Relaxed structures: P63/mmc BN(0001) on Cmce Ba5Sb4(100)

15 cells of BN(0001) on 1 of Ba5Sb4(100), with [25-70] along [010]; the film is strained by +2.7% and −1.2% in the plane and +0.7% along its normal. The learned potential PET-MAD placed the film on the substrate, for up to three pairs of terminations. DFT then relaxed up to 6 Å on each side of the interface, with the rest of the substrate held and the rest of the film rigid, and the same atoms of each slab alone.

The interface (90 B, 30 Ba, 90 N and 24 Sb atoms), relaxed in r2SCAN+rVV10:
234
Lattice="9.0642 0 0 0 9.1066 0 0 0 60.48" pbc="T T F"
Sb 9.062 -0.001 7.917
Sb 4.533 4.553 7.92
Ba 2.857 1.688 8.809
Ba 7.39 2.866 8.816
Ba 1.677 6.245 8.81
Ba 6.205 7.418 8.816
Sb 5.549 1.024 11.314
Sb 1.018 3.528 11.312
Sb 8.053 5.58 11.313
Sb 3.52 8.085 11.319
Ba 4.533 4.554 11.406
Ba 9.063 9.105 11.406
Ba 2.992 1.511 13.954
Ba 7.524 3.042 13.954
Ba 1.54 6.064 13.954
Ba 6.072 7.596 13.954
Sb 0 0 14.889
Sb 4.532 4.553 14.889
Sb 4.532 0 16.719
Sb 0 4.553 16.719
Ba 7.524 1.511 17.655
Ba 2.992 3.042 17.655
Ba 6.072 6.064 17.655
Ba 1.54 7.596 17.655
Ba 4.532 0 20.257
Sb 1.024 1.03 20.257
Sb 5.556 3.524 20.257
Ba 0 4.553 20.257
Sb 3.509 5.583 20.257
Sb 8.041 8.077 20.257
Ba 7.524 1.511 22.86
Ba 2.992 3.042 22.86
Ba 6.072 6.064 22.86
Ba 1.54 7.596 22.86
Sb 4.532 0 23.795
Sb 0 4.553 23.795
Sb 0 0 25.626
Sb 4.532 4.553 25.626
Ba 2.992 1.511 26.561
Ba 7.524 3.042 26.561
Ba 1.54 6.064 26.561
Ba 6.072 7.596 26.561
Ba 4.532 4.553 29.098
Ba 0.002 9.101 29.095
Sb 5.547 1.019 29.204
Sb 1.015 3.529 29.207
Sb 8.053 5.572 29.206
Sb 3.519 8.082 29.208
Ba 2.903 1.635 31.774
Ba 7.438 2.902 31.779
Ba 1.627 6.182 31.798
Ba 6.166 7.46 31.775
Sb 4.537 4.547 32.477
Sb 0.003 9.1 32.475
N 1.028 3.913 35.85
B 1.218 0.074 35.916
N 6.465 0.269 35.882
B 7.873 0.678 35.905
N 4.048 0.877 35.854
B 5.454 1.291 35.881
N 1.633 1.484 35.913
B 3.033 1.9 35.915
N 8.278 2.091 35.885
B 0.617 2.501 35.883
N 5.861 2.697 35.902
B 7.262 3.108 35.89
N 3.443 3.303 35.949
B 4.846 3.72 35.923
B 2.435 4.324 35.898
N 7.673 4.518 35.864
B 0.012 4.932 35.865
B 6.655 5.538 35.908
N 2.84 5.734 35.899
B 4.247 6.14 35.906
N 0.424 6.34 35.866
B 1.828 6.754 35.894
N 7.071 6.948 35.886
B 8.476 7.367 35.904
N 4.654 7.554 35.865
B 6.058 7.968 35.89
N 2.237 8.161 35.896
B 3.637 8.572 35.876
N 5.259 5.126 35.978
N 8.883 8.768 35.984
N 1.185 0.121 39.176
B 6.429 0.316 39.169
N 7.833 0.728 39.173
B 4.011 0.923 39.17
N 5.414 1.335 39.168
B 1.594 1.529 39.174
N 2.997 1.943 39.172
B 8.241 2.136 39.17
N 0.58 2.55 39.169
B 5.825 2.744 39.171
N 7.228 3.158 39.168
B 3.409 3.351 39.174
N 4.812 3.763 39.177
B 0.991 3.958 39.172
N 2.394 4.37 39.171
B 7.637 4.566 39.171
N 9.041 4.978 39.166
B 5.22 5.172 39.172
N 6.623 5.586 39.174
B 2.804 5.778 39.171
N 4.206 6.193 39.173
B 0.387 6.386 39.171
N 1.791 6.798 39.169
B 7.034 6.994 39.173
N 8.437 7.406 39.174
B 4.616 7.601 39.17
N 6.02 8.014 39.168
B 2.198 8.208 39.171
N 3.602 8.621 39.167
B 8.846 8.814 39.171
B 1.222 0.073 42.424
N 6.466 0.268 42.424
B 7.869 0.681 42.424
N 4.049 0.875 42.424
B 5.452 1.288 42.424
N 1.632 1.482 42.424
B 3.035 1.895 42.424
N 8.279 2.089 42.424
B 0.618 2.502 42.424
N 5.862 2.696 42.424
B 7.265 3.109 42.424
N 3.445 3.303 42.424
B 4.848 3.716 42.424
N 1.027 3.91 42.424
B 2.431 4.323 42.424
N 7.675 4.517 42.424
B 0.014 4.93 42.424
N 5.257 5.124 42.424
B 6.661 5.537 42.424
N 2.84 5.732 42.424
B 4.244 6.145 42.424
N 0.423 6.339 42.424
B 1.826 6.752 42.424
N 7.07 6.946 42.424
B 8.473 7.359 42.424
N 4.653 7.553 42.424
B 6.056 7.966 42.424
N 2.236 8.16 42.424
B 3.639 8.573 42.424
N 8.883 8.767 42.424
N 1.222 0.08 45.688
B 6.466 0.274 45.688
N 7.869 0.688 45.688
B 4.049 0.881 45.688
N 5.452 1.295 45.688
B 1.632 1.488 45.688
N 3.035 1.902 45.688
B 8.279 2.096 45.688
N 0.618 2.509 45.688
B 5.862 2.703 45.688
N 7.265 3.116 45.688
B 3.445 3.31 45.688
N 4.848 3.723 45.688
B 1.027 3.917 45.688
N 2.43 4.33 45.688
B 7.675 4.524 45.688
N 0.013 4.937 45.688
B 5.257 5.131 45.688
N 6.66 5.544 45.688
B 2.84 5.738 45.688
N 4.243 6.152 45.688
B 0.423 6.345 45.688
N 1.826 6.759 45.688
B 7.07 6.952 45.688
N 8.473 7.366 45.688
B 4.653 7.56 45.688
N 6.056 7.973 45.688
B 2.236 8.167 45.688
N 3.639 8.58 45.688
B 8.883 8.774 45.688
B 1.24 0.055 49.064
N 6.483 0.25 49.063
B 7.887 0.662 49.064
N 4.066 0.857 49.063
B 5.47 1.269 49.064
N 1.649 1.464 49.063
B 3.053 1.876 49.064
N 8.296 2.071 49.063
B 0.636 2.483 49.064
N 5.879 2.678 49.063
B 7.283 3.09 49.064
N 3.462 3.285 49.063
B 4.866 3.697 49.064
N 1.044 3.892 49.063
B 2.448 4.305 49.064
N 7.692 4.499 49.063
B 0.031 4.912 49.064
N 5.274 5.107 49.063
B 6.678 5.519 49.064
N 2.857 5.714 49.063
B 4.261 6.126 49.064
N 0.44 6.321 49.063
B 1.844 6.733 49.064
N 7.087 6.928 49.063
B 8.491 7.34 49.064
N 4.67 7.535 49.063
B 6.074 7.947 49.064
N 2.253 8.142 49.063
B 3.657 8.554 49.064
N 8.9 8.749 49.063
N 1.226 0.081 52.424
B 6.47 0.275 52.424
N 7.874 0.688 52.424
B 4.053 0.882 52.424
N 5.456 1.295 52.424
B 1.636 1.489 52.424
N 3.039 1.902 52.424
B 8.283 2.096 52.424
N 0.622 2.51 52.424
B 5.866 2.703 52.424
N 7.269 3.117 52.424
B 3.449 3.311 52.424
N 4.852 3.724 52.424
B 1.032 3.918 52.424
N 2.435 4.331 52.424
B 7.679 4.525 52.424
N 0.018 4.938 52.424
B 5.262 5.132 52.424
N 6.665 5.545 52.424
B 2.845 5.739 52.424
N 4.248 6.152 52.424
B 0.427 6.346 52.424
N 1.831 6.759 52.424
B 7.075 6.953 52.424
N 8.478 7.366 52.424
B 4.657 7.56 52.424
N 6.061 7.974 52.424
B 2.24 8.167 52.424
N 3.644 8.581 52.424
B 8.887 8.774 52.424

The strained slab of P63/mmc BN(0001) alone (90 B and 90 N atoms), relaxed in r2SCAN+rVV10:
180
Lattice="9.0642 0 0 0 9.1066 0 0 0 30.24" pbc="T T F"
B 1.203 0.102 6.756
N 6.447 0.297 6.757
B 7.85 0.71 6.757
N 4.029 0.904 6.756
B 5.433 1.317 6.757
N 1.612 1.511 6.756
B 3.016 1.923 6.757
N 8.259 2.118 6.756
B 0.599 2.531 6.757
N 5.842 2.725 6.757
B 7.246 3.138 6.756
N 3.425 3.332 6.756
B 4.829 3.745 6.756
N 1.008 3.939 6.756
B 2.412 4.352 6.757
N 7.655 4.546 6.756
B 9.059 4.959 6.757
N 5.238 5.153 6.757
B 6.642 5.566 6.757
N 2.821 5.761 6.756
B 4.224 6.173 6.756
N 0.403 6.368 6.756
B 1.807 6.78 6.756
N 7.051 6.975 6.756
B 8.454 7.388 6.756
N 4.634 7.582 6.756
B 6.037 7.995 6.757
N 2.216 8.189 6.757
B 3.62 8.602 6.757
N 8.864 8.796 6.757
N 1.171 0.125 10.101
B 6.415 0.319 10.101
N 7.818 0.732 10.101
B 3.998 0.925 10.101
N 5.401 1.339 10.101
B 1.581 1.533 10.101
N 2.984 1.946 10.101
B 8.228 2.14 10.101
N 0.566 2.553 10.101
B 5.811 2.747 10.101
N 7.214 3.16 10.101
B 3.394 3.354 10.101
N 4.797 3.768 10.101
B 0.976 3.961 10.101
N 2.379 4.374 10.101
B 7.623 4.568 10.101
N 9.027 4.982 10.101
B 5.206 5.176 10.101
N 6.609 5.589 10.101
B 2.789 5.783 10.102
N 4.192 6.196 10.101
B 0.372 6.39 10.101
N 1.775 6.803 10.101
B 7.019 6.997 10.101
N 8.422 7.41 10.101
B 4.602 7.604 10.101
N 6.005 8.018 10.101
B 2.185 8.211 10.101
N 3.588 8.624 10.101
B 8.832 8.818 10.101
B 1.177 0.121 13.484
N 6.421 0.315 13.484
B 7.825 0.728 13.484
N 4.004 0.922 13.484
B 5.407 1.335 13.484
N 1.587 1.529 13.484
B 2.99 1.942 13.484
N 8.234 2.136 13.484
B 0.573 2.549 13.484
N 5.817 2.743 13.484
B 7.22 3.156 13.484
N 3.4 3.35 13.484
B 4.803 3.764 13.484
N 0.983 3.958 13.484
B 2.386 4.371 13.484
N 7.63 4.565 13.484
B 9.033 4.978 13.484
N 5.213 5.172 13.484
B 6.616 5.585 13.484
N 2.796 5.779 13.484
B 4.199 6.192 13.484
N 0.379 6.386 13.484
B 1.782 6.799 13.484
N 7.026 6.993 13.484
B 8.429 7.406 13.484
N 4.609 7.6 13.484
B 6.012 8.013 13.484
N 2.191 8.207 13.484
B 3.595 8.62 13.484
N 8.838 8.814 13.484
N 1.177 0.128 16.748
B 6.421 0.322 16.748
N 7.824 0.735 16.748
B 4.004 0.929 16.748
N 5.407 1.342 16.748
B 1.587 1.536 16.748
N 2.99 1.949 16.748
B 8.234 2.143 16.748
N 0.573 2.556 16.748
B 5.817 2.75 16.748
N 7.22 3.163 16.748
B 3.4 3.357 16.748
N 4.803 3.77 16.748
B 0.983 3.964 16.748
N 2.386 4.378 16.748
B 7.63 4.571 16.748
N 9.033 4.985 16.748
B 5.213 5.178 16.748
N 6.616 5.592 16.748
B 2.796 5.785 16.748
N 4.199 6.199 16.748
B 0.379 6.393 16.748
N 1.782 6.806 16.748
B 7.026 7 16.748
N 8.429 7.413 16.748
B 4.609 7.607 16.748
N 6.012 8.02 16.748
B 2.191 8.214 16.748
N 3.595 8.627 16.748
B 8.838 8.821 16.748
B 1.195 0.102 20.124
N 6.438 0.297 20.123
B 7.842 0.709 20.124
N 4.021 0.904 20.123
B 5.425 1.316 20.124
N 1.604 1.511 20.123
B 3.008 1.923 20.124
N 8.251 2.118 20.123
B 0.591 2.531 20.124
N 5.834 2.725 20.123
B 7.238 3.138 20.124
N 3.417 3.333 20.123
B 4.821 3.745 20.124
N 1 3.94 20.123
B 2.404 4.352 20.124
N 7.647 4.547 20.123
B 9.051 4.959 20.124
N 5.23 5.154 20.123
B 6.634 5.566 20.124
N 2.813 5.761 20.123
B 4.217 6.173 20.124
N 0.396 6.368 20.123
B 1.8 6.78 20.124
N 7.043 6.975 20.123
B 8.447 7.388 20.124
N 4.626 7.582 20.123
B 6.03 7.995 20.124
N 2.208 8.189 20.123
B 3.612 8.602 20.124
N 8.856 8.796 20.123
N 1.182 0.128 23.484
B 6.426 0.322 23.484
N 7.829 0.735 23.484
B 4.009 0.929 23.484
N 5.412 1.343 23.484
B 1.591 1.536 23.484
N 2.995 1.95 23.484
B 8.239 2.143 23.484
N 0.578 2.557 23.484
B 5.821 2.751 23.484
N 7.225 3.164 23.484
B 3.404 3.358 23.484
N 4.808 3.771 23.484
B 0.987 3.965 23.484
N 2.39 4.378 23.484
B 7.634 4.572 23.484
N 9.037 4.985 23.484
B 5.217 5.179 23.484
N 6.62 5.592 23.484
B 2.8 5.786 23.484
N 4.203 6.199 23.484
B 0.383 6.393 23.484
N 1.786 6.806 23.484
B 7.03 7 23.484
N 8.433 7.414 23.484
B 4.613 7.607 23.484
N 6.016 8.021 23.484
B 2.196 8.215 23.484
N 3.599 8.628 23.484
B 8.843 8.822 23.484
